Relaxed structures from a DFT study of the gas-phase silylation Co(tmeda)Cl2 + Si2H6 → Co(tmeda)(SiH3)Cl + SiH3Cl; tmeda: tetramethylethylenediamine

They can include metastable forms and fragments. Learned potentials proposed many of the starting structures.

A free molecule (6 C, 1 Cl, 1 Co, 19 H, 2 N and 1 Si atoms, quartet), relaxed in ωB97X-D3(BJ):
30
pbc="F F F"
Co 0.605 0.514 -1.063
C -1.754 2.007 0.023
H -2.335 1.361 -0.646
H -1.41 2.859 -0.577
H -2.396 2.365 0.849
N -0.586 1.283 0.551
C 0.202 2.173 1.416
H 1.101 1.649 1.768
H -0.391 2.515 2.285
H 0.522 3.049 0.835
C -0.992 0.064 1.279
H -0.159 -0.229 1.934
H -1.861 0.267 1.932
C -1.321 -1.074 0.318
H -2.141 -0.772 -0.349
H -1.666 -1.959 0.885
N -0.162 -1.411 -0.532
C -0.587 -2.165 -1.722
H -1.055 -3.126 -1.437
H 0.29 -2.365 -2.352
H -1.29 -1.559 -2.307
C 0.853 -2.176 0.209
H 0.442 -3.142 0.558
H 1.713 -2.363 -0.448
H 1.218 -1.604 1.071
Cl -0.415 1.088 -2.955
Si 2.942 0.673 -0.528
H 3.869 -0.236 -1.281
H 3.576 2.029 -0.627
H 3.19 0.287 0.913
